Relaxed crystal structures

Li4Ni3CoO8 (C2/m), relaxed in r2SCAN:
{"group": "C2/m", "cell": {"a": 9.845, "b": 5.765, "c": 5.748, "beta": 126.3}, "sites": [["Li", "2a", 0, 0, 0], ["Li", "2b", 0, 0.5, 0], ["Li", "4f", 0.25, 0.25, 0.5], ["Ni", "2c", 0, 0, 0.5], ["Ni", "4e", 0.25, 0.25, 0], ["Co", "2d", 0, 0.5, 0.5], ["O", "4i", 0.2395, 0, 0.7716], ["O", "4i", 0.2589, 0, 0.2611], ["O", "8j", 0.0124, 0.2639, 0.743]]}

Li4Ni3AlO8 (C2/m), relaxed in r2SCAN:
{"group": "C2/m", "cell": {"a": 9.87, "b": 5.661, "c": 5.765, "beta": 125.05}, "sites": [["Li", "2a", 0, 0, 0], ["Li", "2b", 0, 0.5, 0], ["Li", "4e", 0.25, 0.25, 0], ["Ni", "2c", 0, 0, 0.5], ["Ni", "4f", 0.25, 0.25, 0.5], ["Al", "2d", 0, 0.5, 0.5], ["O", "4i", 0.255, 0, 0.721], ["O", "4i", 0.268, 0, 0.2586], ["O", "8j", 0.0146, 0.2488, 0.2895]]}

Li4Ni3FeO8 (C2/m), relaxed in r2SCAN:
{"group": "C2/m", "cell": {"a": 9.866, "b": 5.848, "c": 5.845, "beta": 126.19}, "sites": [["Li", "2a", 0, 0, 0], ["Li", "2b", 0, 0.5, 0], ["Li", "4f", 0.25, 0.25, 0.5], ["Ni", "2c", 0, 0, 0.5], ["Ni", "4e", 0.25, 0.25, 0], ["Fe", "2d", 0, 0.5, 0.5], ["O", "4i", 0.2494, 0, 0.7902], ["O", "4i", 0.2719, 0, 0.281], ["O", "8j", 0.0131, 0.2524, 0.7529]]}

Cs4Ni3AlO8 (P-4), relaxed in r2SCAN:
{"group": "P-4", "cell": {"a": 5.864, "c": 8.102}, "sites": [["Al", "1a", 0, 0, 0], ["Ni", "1d", 0.5, 0.5, 0.5], ["Ni", "2g", 0, 0.5, 0.2454], ["Cs", "1b", 0, 0, 0.5], ["Cs", "1c", 0.5, 0.5, 0], ["Cs", "2g", 0, 0.5, 0.748], ["O", "4h", 0.0593, 0.2425, 0.1218], ["O", "4h", 0.561, 0.7499, 0.6265]]}

Li4Ni3ScO8 (R-3m), relaxed in r2SCAN:
{"group": "R-3m", "cell": {"a": 5.808, "c": 14.308}, "sites": [["Sc", "3a", 0, 0, 0], ["Ni", "9e", 0.5, 0, 0], ["Li", "3b", 0, 0, 0.5], ["Li", "9d", 0.5, 0, 0.5], ["O", "6c", 0, 0, 0.2464], ["O", "18h", 0.4882, 0.5118, 0.2613]]}

Na4Ni3ScO8 (C2/m), relaxed in r2SCAN:
{"group": "C2/m", "cell": {"a": 10.203, "b": 6.047, "c": 6.355, "beta": 123.64}, "sites": [["Na", "2a", 0, 0, 0], ["Na", "2b", 0, 0.5, 0], ["Na", "4e", 0.25, 0.25, 0], ["Ni", "2c", 0, 0, 0.5], ["Ni", "4f", 0.25, 0.25, 0.5], ["Sc", "2d", 0, 0.5, 0.5], ["O", "4i", 0.2213, 0, 0.7048], ["O", "4i", 0.2573, 0, 0.3083], ["O", "8j", 0.0246, 0.2459, 0.2997]]}

Cs4Ni3PdO8 (Amm2), relaxed in r2SCAN:
{"group": "Amm2", "cell": {"a": 11.054, "b": 5.317, "c": 12.215}, "sites": [["Pd", "2a", 0, 0, 0], ["Ni", "4c", 0.2567, 0, 0.0046], ["Ni", "2b", 0.5, 0, 0.0026], ["Cs", "2a", 0, 0, 0.6901], ["Cs", "2b", 0.5, 0, 0.6874], ["Cs", "4c", 0.2554, 0, 0.3206], ["O", "4c", 0.136, 0, 0.1039], ["O", "4c", 0.1407, 0, 0.9006], ["O", "4c", 0.3793, 0, 0.1021], ["O", "4c", 0.3773, 0, 0.9055]]}

Cs4Ni3RhO8 (Amm2), relaxed in r2SCAN:
{"group": "Amm2", "cell": {"a": 10.918, "b": 5.36, "c": 12.225}, "sites": [["Rh", "2a", 0, 0, 0], ["Ni", "4c", 0.2547, 0, 0.0074], ["Ni", "2b", 0.5, 0, 0.0057], ["Cs", "2a", 0, 0, 0.6885], ["Cs", "2b", 0.5, 0, 0.6882], ["Cs", "4c", 0.2563, 0, 0.3241], ["O", "4c", 0.1295, 0, 0.1072], ["O", "4c", 0.1348, 0, 0.9008], ["O", "4c", 0.3782, 0, 0.1053], ["O", "4c", 0.3765, 0, 0.9092]]}

Cs4NaNi3O8 (Amm2), relaxed in r2SCAN:
{"group": "Amm2", "cell": {"a": 11.286, "b": 5.231, "c": 12.363}, "sites": [["Na", "2a", 0, 0, 0], ["Ni", "4c", 0.254, 0, 0.0066], ["Ni", "2b", 0.5, 0, 0.0036], ["Cs", "2a", 0, 0, 0.7013], ["Cs", "2b", 0.5, 0, 0.6889], ["Cs", "4c", 0.2734, 0, 0.3194], ["O", "4c", 0.1545, 0, 0.1116], ["O", "4c", 0.1596, 0, 0.897], ["O", "4c", 0.3818, 0, 0.0995], ["O", "4c", 0.3805, 0, 0.9101]]}

Cs4Ni3PtO8 (Amm2), relaxed in r2SCAN:
{"group": "Amm2", "cell": {"a": 11.093, "b": 5.348, "c": 12.166}, "sites": [["Pt", "2a", 0, 0, 0], ["Ni", "4c", 0.2583, 0, 0.0052], ["Ni", "2b", 0.5, 0, 0.0031], ["Cs", "2a", 0, 0, 0.6914], ["Cs", "2b", 0.5, 0, 0.6867], ["Cs", "4c", 0.2562, 0, 0.3222], ["O", "4c", 0.1361, 0, 0.1037], ["O", "4c", 0.1412, 0, 0.9016], ["O", "4c", 0.38, 0, 0.1029], ["O", "4c", 0.378, 0, 0.9059]]}

Cs4Ni3PtO8 (Cm), relaxed in r2SCAN:
{"group": "Cm", "cell": {"a": 12.189, "b": 5.335, "c": 11.114, "beta": 91.19}, "sites": [["Pt", "2a", 0, 0, 0], ["Ni", "2a", 0.0048, 0, 0.2582], ["Ni", "2a", 0.005, 0, 0.7419], ["Ni", "2a", 0.0029, 0, 0.5001], ["Cs", "2a", 0.6916, 0, -0.0036], ["Cs", "2a", 0.6871, 0, 0.4972], ["Cs", "2a", 0.3215, 0, 0.2583], ["Cs", "2a", 0.3212, 0, 0.7454], ["O", "2a", 0.1033, 0, 0.1351], ["O", "2a", 0.1037, 0, 0.863], ["O", "2a", 0.9017, 0, 0.1421], ["O", "2a", 0.9014, 0, 0.86], ["O", "2a", 0.1029, 0, 0.3788], ["O", "2a", 0.1024, 0, 0.6189], ["O", "2a", 0.9056, 0, 0.3791], ["O", "2a", 0.9056, 0, 0.6232]]}
